Relaxed structures: Pnma NiSi(011) on Cmmm Nb5B6(010)

2 cells of NiSi(011) on 6 of Nb5B6(010), with [01-1] along [100]; the film is strained by −2.8% and −3.1% in the plane and +3.1% along its normal. The learned potential PET-MAD placed the film on the substrate, for up to three pairs of terminations. DFT then relaxed up to 6 Å on each side of the interface, with the rest of the substrate held and the rest of the film rigid, and the same atoms of each slab alone.

The strained slab of Pnma NiSi(011) alone (40 Ni and 40 Si atoms), relaxed in r2SCAN+rVV10:
80
Lattice="6.3034 0 0 0 9.8977 0 0 0 26.88" pbc="T T F"
Si 4.1 2.856 6.644
Si 0.948 3.741 6.644
Si 4.1 7.805 6.643
Si 0.948 8.69 6.644
Ni 2.18 2.029 7.467
Ni 5.331 4.568 7.467
Ni 2.18 6.978 7.466
Ni 5.331 9.517 7.467
Ni 5.96 2.137 7.73
Ni 2.809 4.46 7.73
Ni 5.96 7.086 7.73
Ni 2.809 9.409 7.73
Si 0.91 0.461 8.532
Si 4.062 1.188 8.531
Si 0.91 5.409 8.532
Si 4.062 6.137 8.531
Si 2.424 2.97 9.48
Si 5.576 3.627 9.48
Si 2.424 7.919 9.48
Si 5.576 8.576 9.48
Ni 0.549 2.004 10.332
Ni 3.701 4.594 10.331
Ni 0.549 6.952 10.332
Ni 3.701 9.543 10.331
Ni 4.257 2.11 10.682
Ni 1.105 4.487 10.682
Ni 4.257 7.059 10.682
Ni 1.105 9.436 10.682
Si 5.519 0.462 11.514
Si 2.368 1.187 11.512
Si 5.519 5.411 11.514
Si 2.368 6.136 11.512
Si 0.654 2.944 12.424
Si 3.807 3.654 12.423
Si 0.654 7.893 12.424
Si 3.807 8.602 12.423
Ni 5.077 2.009 13.268
Ni 1.93 4.586 13.265
Ni 5.077 6.957 13.268
Ni 1.93 9.535 13.265
Ni 2.5 2.117 13.615
Ni 5.648 4.486 13.619
Ni 2.5 7.066 13.615
Ni 5.648 9.435 13.619
Si 3.769 0.473 14.461
Si 0.621 1.18 14.458
Si 3.769 5.422 14.461
Si 0.621 6.129 14.458
Si 5.168 2.943 15.349
Si 2.016 3.66 15.347
Si 5.168 7.891 15.349
Si 2.016 8.609 15.347
Ni 3.281 2.01 16.19
Ni 0.131 4.592 16.192
Ni 3.281 6.959 16.19
Ni 0.131 9.541 16.192
Ni 0.689 2.128 16.532
Ni 3.839 4.472 16.533
Ni 0.689 7.077 16.532
Ni 3.839 9.421 16.533
Si 1.965 0.485 17.392
Si 5.114 1.169 17.387
Si 1.965 5.433 17.392
Si 5.114 6.118 17.387
Si 3.404 2.944 18.325
Si 0.252 3.661 18.326
Si 3.404 7.893 18.325
Si 0.252 8.61 18.326
Ni 1.504 1.981 19.122
Ni 4.656 4.623 19.12
Ni 1.504 6.93 19.122
Ni 4.656 9.572 19.12
Ni 5.276 2.109 19.421
Ni 2.123 4.492 19.426
Ni 5.276 7.058 19.421
Ni 2.123 9.441 19.426
Si 0.204 0.392 20.188
Si 3.356 1.263 20.188
Si 0.204 5.341 20.188
Si 3.356 6.211 20.188

The interface (72 B, 60 Nb, 40 Ni and 40 Si atoms), relaxed in r2SCAN+rVV10:
212
Lattice="6.3034 0 0 0 9.8977 0 0 0 50.4" pbc="T T F"
Nb 3.15 1.648 7.155
Nb 6.301 1.648 7.155
Nb 3.15 4.947 7.155
Nb 6.301 4.947 7.155
Nb 3.15 8.247 7.155
Nb 6.301 8.247 7.155
B 1.574 3.294 7.894
B 4.726 3.294 7.894
B 1.574 6.593 7.894
B 4.726 6.593 7.894
B 1.574 9.893 7.894
B 4.726 9.893 7.894
B 3.151 3.297 8.876
B 6.302 3.297 8.876
B 3.151 6.597 8.876
B 6.302 6.597 8.876
B 3.151 9.896 8.876
B 6.302 9.896 8.876
Nb 1.577 1.647 9.634
Nb 4.729 1.647 9.634
Nb 1.577 4.946 9.634
Nb 4.729 4.946 9.634
Nb 1.577 8.245 9.634
Nb 4.729 8.245 9.634
Nb 0 0.001 11.459
Nb 3.152 0.001 11.459
Nb 0 3.3 11.459
Nb 3.152 3.3 11.459
Nb 0 6.599 11.459
Nb 3.152 6.599 11.459
B 1.576 1.65 12.189
B 4.728 1.65 12.189
B 1.576 4.949 12.189
B 4.728 4.949 12.189
B 1.576 8.248 12.189
B 4.728 8.248 12.189
B 0 1.65 13.15
B 3.152 1.65 13.15
B 0 4.949 13.15
B 3.152 4.949 13.15
B 0 8.248 13.15
B 3.152 8.248 13.15
Nb 1.576 0 14.051
Nb 4.728 0 14.051
Nb 1.576 3.299 14.051
Nb 4.728 3.299 14.051
Nb 1.576 6.599 14.051
Nb 4.728 6.599 14.051
B 0 1.65 14.953
B 3.152 1.65 14.953
B 0 4.949 14.953
B 3.152 4.949 14.953
B 0 8.248 14.953
B 3.152 8.248 14.953
B 1.576 1.65 15.914
B 4.728 1.65 15.914
B 1.576 4.949 15.914
B 4.728 4.949 15.914
B 1.576 8.248 15.914
B 4.728 8.248 15.914
Nb 0 0 16.651
Nb 3.152 0 16.651
Nb 0 3.299 16.651
Nb 3.152 3.299 16.651
Nb 0 6.599 16.651
Nb 3.152 6.599 16.651
Nb 1.576 1.65 18.473
Nb 4.728 1.65 18.473
Nb 1.576 4.949 18.473
Nb 4.728 4.949 18.473
Nb 1.576 8.248 18.473
Nb 4.728 8.248 18.473
B 0 0 19.223
B 3.152 0 19.223
B 0 3.299 19.223
B 3.152 3.299 19.223
B 0 6.599 19.223
B 3.152 6.599 19.223
B 1.576 0 20.259
B 4.728 0 20.259
B 1.576 3.299 20.259
B 4.728 3.299 20.259
B 1.576 6.599 20.259
B 4.728 6.599 20.259
Nb 0 1.65 21.008
Nb 3.152 1.65 21.008
Nb 0 4.949 21.008
Nb 3.152 4.949 21.008
Nb 0 8.248 21.008
Nb 3.152 8.248 21.008
Nb 1.576 0 22.83
Nb 4.728 0 22.83
Nb 1.576 3.299 22.83
Nb 4.728 3.299 22.83
Nb 1.576 6.599 22.83
Nb 4.728 6.599 22.83
B 0 1.648 23.576
B 3.152 1.646 23.578
B 0.001 4.946 23.566
B 3.149 4.947 23.567
B 3.152 8.257 23.572
B 6.302 8.253 23.567
B 1.577 1.647 24.544
B 4.725 1.646 24.544
B 1.573 4.946 24.525
B 4.725 4.947 24.518
B 1.576 8.257 24.525
B 4.725 8.258 24.53
Nb 0.001 0.003 25.436
Nb 0.003 3.292 25.436
Nb 3.147 3.289 25.437
Nb 3.148 6.615 25.424
Nb 6.301 6.606 25.422
Nb 3.152 0.007 25.451
B 1.563 4.953 26.343
B 4.726 4.961 26.309
B 1.573 8.25 26.336
B 1.575 1.644 26.389
B 4.726 1.628 26.387
B 4.726 8.27 26.365
B 3.129 4.957 27.219
B 6.294 4.96 27.217
B 6.295 8.267 27.243
B 6.301 1.62 27.276
B 3.147 1.65 27.3
B 3.154 8.255 27.252
Nb 4.714 3.358 27.985
Nb 1.569 6.62 28.022
Nb 4.7 6.589 28.006
Nb 1.57 3.337 28.1
Nb 1.558 9.835 28.06
Nb 4.763 9.871 28.147
Si 3.118 5.074 29.412
Si 3.003 1.415 29.623
Si 6.108 2.14 29.707
Si 6.195 7.311 29.848
Ni 1.134 5.419 30.514
Ni 4.22 8.107 30.486
Ni 1.016 0.494 30.571
Ni 4.111 3.157 30.575
Ni 4.788 5.599 30.809
Ni 4.758 0.681 30.895
Ni 1.611 2.96 30.906
Ni 1.684 7.932 30.893
Si 6.037 3.946 31.68
Si 6.031 8.9 31.712
Si 2.883 9.617 31.695
Si 2.884 4.674 31.832
Si 4.241 7.112 32.518
Si 1.141 1.45 32.635
Si 4.285 2.189 32.631
Si 1.132 6.401 32.563
Ni 5.529 5.49 33.432
Ni 2.383 8.058 33.449
Ni 5.541 0.526 33.472
Ni 2.391 3.111 33.481
Ni 2.962 0.628 33.836
Ni 6.112 3.016 33.821
Ni 6.087 7.943 33.8
Ni 2.952 5.606 33.875
Si 4.222 3.938 34.664
Si 1.047 4.675 34.654
Si 4.211 8.865 34.653
Si 1.057 9.599 34.657
Si 5.638 1.469 35.566
Si 2.488 2.178 35.565
Si 5.638 6.418 35.566
Si 2.488 7.127 35.565
Ni 3.757 0.533 36.41
Ni 0.61 3.111 36.408
Ni 3.757 5.482 36.41
Ni 0.61 8.06 36.408
Ni 1.18 0.642 36.757
Ni 4.329 3.011 36.761
Ni 1.18 5.591 36.757
Ni 4.329 7.959 36.761
Si 2.45 3.946 37.603
Si 5.605 4.654 37.6
Si 2.45 8.895 37.603
Si 5.605 9.602 37.6
Si 3.849 1.467 38.491
Si 0.696 2.185 38.49
Si 3.849 6.416 38.491
Si 0.696 7.134 38.49
Ni 1.962 0.535 39.332
Ni 5.115 3.117 39.334
Ni 1.962 5.484 39.332
Ni 5.115 8.065 39.334
Ni 5.673 0.653 39.675
Ni 2.52 2.996 39.675
Ni 5.673 5.602 39.675
Ni 2.52 7.945 39.675
Si 0.646 3.958 40.534
Si 3.795 4.643 40.529
Si 0.646 8.907 40.534
Si 3.795 9.591 40.529
Si 2.085 1.468 41.467
Si 5.236 2.185 41.468
Si 2.085 6.417 41.467
Si 5.236 7.134 41.468
Ni 0.184 0.506 42.264
Ni 3.336 3.148 42.263
Ni 0.184 5.455 42.264
Ni 3.336 8.097 42.263
Ni 3.956 0.634 42.563
Ni 0.803 3.017 42.569
Ni 3.956 5.583 42.563
Ni 0.803 7.965 42.569
Si 5.188 3.866 43.33
Si 2.037 4.736 43.33
Si 5.188 8.814 43.33
Si 2.037 9.685 43.33
